Relaxed surfaces of Zr3N2B2 (P-6m2)

Miller indices refer to the conventional cell with roughly a = 3.2 Å, c = 9.0 Å. A slab's termination, or an adsorbate's site, needn't be the most stable one. Unless it was free, the lattice is the bulk crystal's, which may come from another functional.

A (10-11) slab (8 B, 8 N and 12 Zr atoms), relaxed in r2SCAN with the first 10 atoms held:
28
Lattice="3.1786 0 0 1.5893 9.449 0 0 0 25.4577" pbc="T T F"
Zr 3.179 0.086 11.087
N 1.589 4.293 11.409
B 3.179 7.578 11.45
B 1.589 7.31 12.328
Zr 3.179 5.353 12.691
Zr 1.589 2.452 12.767
N 3.179 0.879 13.247
Zr 3.179 8.733 13.72
N 3.179 3.491 14.042
B 1.589 6.776 14.083
Zr 1.589 3.955 7.681
N 3.178 2.415 7.859
Zr 1.589 0.902 8.475
N 3.179 5.082 8.718
B 1.589 8.547 8.929
B 3.179 8.134 9.637
Zr 1.589 6.172 9.952
Zr 3.179 3.235 10.13
N 1.589 1.634 10.564
B 3.179 6.518 14.943
Zr 1.589 4.561 15.273
Zr 3.179 1.648 15.564
N 1.59 0.044 15.924
Zr 1.59 7.94 16.248
B 3.179 6.016 16.718
N 1.589 2.773 16.769
B 1.589 5.746 17.471
Zr 3.179 3.924 17.822

A (10-11) slab (8 B, 8 N and 12 Zr atoms), relaxed in r2SCAN with the first 11 atoms held:
28
Lattice="3.1786 0 0 1.5893 9.449 0 0 0 25.2113" pbc="T T F"
B 1.589 7.31 11.052
Zr 3.179 5.353 11.415
Zr 1.589 2.452 11.491
N 3.179 0.879 11.971
Zr 3.179 8.733 12.445
N 3.179 3.491 12.767
B 1.589 6.776 12.808
B 3.179 6.508 13.686
Zr 1.589 4.551 14.049
Zr 3.179 1.65 14.124
N 1.589 0.077 14.604
N 3.179 4.839 7.715
B 1.589 8.204 7.916
B 3.179 8.095 8.339
Zr 1.589 5.868 8.533
Zr 3.179 3.208 8.944
N 1.589 1.692 9.285
Zr 3.179 0.187 9.799
N 1.589 4.294 10.131
B 3.179 7.566 10.161
Zr 1.589 7.892 15.062
N 1.589 2.691 15.423
B 3.179 5.922 15.448
B 1.589 5.681 16.312
Zr 3.179 3.671 16.58
Zr 1.589 0.691 16.719
N 1.589 8.689 17.317
Zr 3.179 7.15 17.581

A (10-10) slab (8 B, 8 N and 12 Zr atoms), relaxed in r2SCAN with the first 14 atoms held:
28
Lattice="3.1786 0 0 0 9.0391 0 0 0 26.9286" pbc="T T F"
B 1.589 0 11.17
N 1.589 3.154 11.17
N 1.589 5.885 11.17
Zr 0 1.767 12.088
Zr 0 7.273 12.088
B 1.589 0 13.006
Zr 1.589 4.52 13.006
B 0 0 13.923
N 0 3.154 13.923
N 0 5.885 13.923
Zr 1.589 1.767 14.841
Zr 1.589 7.273 14.841
B 0 0 15.758
Zr 0 4.52 15.758
Zr 1.589 4.52 7.725
N 0 3.083 8.368
N 0 5.956 8.368
Zr 1.589 1.832 9.382
Zr 1.589 7.207 9.382
B 0 0 10.273
Zr 0 4.52 10.276
B 1.589 0 16.668
N 1.589 3.13 16.655
N 1.589 5.909 16.655
Zr 0 1.782 17.474
Zr 0 7.257 17.474
B 1.589 0 18.519
B 0 0 19.001

A (10-12) slab (10 B, 10 N and 15 Zr atoms), relaxed in r2SCAN with the first 10 atoms held:
35
Lattice="3.1786 0 0 0 10.5838 0 0 0 26.0447" pbc="T T F"
Zr 0 3.347 11.356
B 1.589 5.333 11.492
N 0 1.208 12.202
B 1.589 4.379 13.059
N 1.589 8.027 13.132
Zr 0 9.671 13.059
Zr 0 6.365 13.194
Zr 1.589 1.915 13.707
B 0 3.901 13.843
N 1.589 10.36 14.553
N 0 3.868 7.689
N 1.589 0.352 8.327
Zr 0 1.953 8.439
B 1.589 7.416 8.534
Zr 0 9.277 8.536
Zr 1.589 4.713 8.743
B 0 6.834 9.117
N 1.589 2.703 9.836
Zr 1.589 0.525 10.72
B 0 5.825 10.688
N 0 9.452 10.724
Zr 1.589 7.801 10.898
B 0 2.936 15.414
Zr 1.589 4.908 15.521
N 0 6.584 15.524
Zr 1.589 8.277 15.469
Zr 0 0.476 16.018
B 1.589 2.455 16.189
N 0 8.945 16.973
Zr 0 6.662 17.715
B 1.589 1.485 17.812
Zr 0 3.469 17.811
N 1.589 5.151 17.906
B 0 1.025 18.435
Zr 1.589 9.663 18.366

A (10-13) slab (12 B, 12 N and 18 Zr atoms), relaxed in r2SCAN with the first 14 atoms held:
42
Lattice="3.1786 0 0 1.5893 12.2436 0 0 0 26.1776" pbc="T T F"
B 3.179 7.911 11.565
Zr 3.179 5.369 11.728
N 3.179 3.107 12.147
Zr 1.589 9.834 12.079
B 1.589 7.292 12.242
N 3.179 11.478 12.337
Zr 3.179 0.861 12.581
B 1.589 6.054 13.597
Zr 1.589 3.512 13.76
Zr 3.179 7.978 14.111
N 1.589 1.25 14.179
B 3.179 5.436 14.274
N 1.589 9.621 14.369
Zr 3.179 11.248 14.613
B 3.179 11.723 7.662
Zr 3.179 8.991 7.78
Zr 3.179 1.371 8.048
N 1.59 3.043 8.146
N 3.179 6.822 8.133
B 1.59 11.016 8.061
Zr 3.179 4.662 8.553
B 1.59 9.771 9.537
Zr 1.59 7.215 9.689
N 1.589 4.974 10.097
Zr 3.179 11.684 10.073
N 3.179 1.106 10.226
B 3.179 9.15 10.208
Zr 1.59 2.726 10.523
B 3.179 4.169 15.635
Zr 3.179 1.641 15.775
Zr 1.589 6.081 16.105
B 1.589 3.552 16.32
N 1.59 11.661 16.281
N 3.179 7.73 16.373
Zr 1.589 9.431 16.691
B 1.589 2.289 17.767
Zr 3.179 11.927 17.841
Zr 3.178 4.285 18.104
N 3.179 9.759 18.189
B 3.178 1.688 18.254
N 1.589 5.953 18.499
Zr 3.178 7.503 18.472

A (20-23) slab (18 B, 18 N and 27 Zr atoms), relaxed in r2SCAN with the first 26 atoms held:
63
Lattice="3.1786 0 0 1.5893 19.8752 0 0 0 26.5768" pbc="T T F"
Zr 1.589 11.952 11.256
N 1.589 3.447 11.406
N 3.179 10.328 11.523
B 1.589 16.825 11.464
Zr 3.179 14.837 11.565
Zr 1.589 8.685 11.781
B 3.179 6.697 11.882
Zr 1.589 1.442 12.508
B 1.589 6.316 12.716
N 3.179 12.812 12.658
Zr 3.179 4.328 12.817
N 1.589 19.694 12.775
Zr 3.179 18.051 13.033
B 1.589 16.063 13.134
Zr 3.179 10.808 13.76
N 3.179 2.303 13.91
N 1.589 9.184 14.027
B 3.179 15.681 13.968
Zr 1.589 13.693 14.069
Zr 3.179 7.541 14.285
B 1.589 5.553 14.386
Zr 3.179 0.298 15.012
B 3.179 5.172 15.22
N 1.589 11.669 15.162
Zr 1.589 3.184 15.321
N 3.179 18.55 15.279
N 3.179 2.04 7.657
Zr 1.589 3.587 7.674
N 3.179 14.91 7.856
Zr 1.589 0.45 8.076
B 1.589 18.492 8.292
N 3.179 4.582 8.839
Zr 3.179 13.104 8.829
Zr 1.589 15.873 8.805
N 1.589 11.501 8.901
B 3.179 17.996 8.943
Zr 3.179 9.903 9.325
B 1.589 8.034 9.504
Zr 3.179 2.567 10.009
B 3.179 7.513 10.145
N 1.589 14.009 10.133
N 1.589 0.905 10.235
Zr 1.589 5.511 10.206
B 3.179 17.204 10.613
Zr 1.589 19.176 10.589
Zr 1.589 16.897 15.502
B 3.179 14.936 15.629
Zr 1.589 9.626 16.432
N 1.589 1.184 16.461
Zr 3.179 12.576 16.518
B 1.589 14.566 16.455
N 3.179 7.983 16.566
Zr 1.589 6.37 16.704
B 3.179 4.386 16.95
Zr 3.179 18.914 17.465
B 1.589 4.014 17.63
Zr 3.179 2.051 17.771
N 3.179 10.593 17.764
Zr 3.179 15.794 17.942
N 1.589 17.441 17.852
B 1.589 13.835 18.151
B 3.179 13.455 18.854
Zr 1.589 11.607 18.956

A (20-21) slab (16 B, 16 N and 24 Zr atoms), relaxed in r2SCAN with the first 24 atoms held:
56
Lattice="3.1786 0 0 1.5893 18.2866 0 0 0 27.4731" pbc="T T F"
Zr 3.179 0.918 11.621
Zr 3.179 12.852 11.582
B 1.589 8.245 11.809
N 1.589 11.364 12.284
B 3.179 17.32 12.262
Zr 3.179 6.361 12.45
N 1.589 14.064 12.695
Zr 1.589 3.501 12.943
Zr 3.179 9.854 12.982
B 1.589 17.182 13.17
N 3.179 2.013 13.644
B 1.589 7.969 13.623
Zr 3.179 15.297 13.811
N 3.179 4.713 14.055
Zr 1.589 0.503 14.343
Zr 1.589 12.437 14.303
B 3.179 7.831 14.53
N 3.179 10.949 15.005
B 1.589 16.905 14.984
Zr 1.589 5.947 15.171
N 3.179 13.649 15.416
Zr 3.179 3.087 15.664
Zr 1.589 9.439 15.703
B 3.179 16.767 15.891
Zr 1.589 4.307 7.699
N 3.179 2.807 8.102
N 3.179 5.625 8.562
Zr 1.589 1.365 8.91
Zr 1.589 13.188 9.055
N 3.179 11.673 9.48
B 1.589 17.929 9.623
Zr 1.589 6.71 9.751
N 3.179 14.459 9.911
Zr 3.179 3.903 10.221
Zr 1.589 10.32 10.322
B 3.179 17.618 10.375
N 1.589 2.382 10.865
B 3.179 8.372 10.922
Zr 1.589 15.727 10.97
N 1.589 5.164 11.293
B 3.179 7.556 16.335
N 1.589 1.554 16.355
Zr 1.589 14.888 16.483
N 1.589 4.328 16.759
Zr 3.179 0.093 16.95
B 1.589 7.421 17.24
Zr 3.179 12.073 17.181
B 3.179 16.545 17.706
Zr 3.179 5.534 17.769
N 1.589 10.545 17.757
N 1.589 13.347 18.225
Zr 3.179 9.065 18.311
B 1.589 16.383 18.484
B 1.589 7.139 19.068
Zr 3.179 14.641 19.103
B 3.179 7.07 19.545
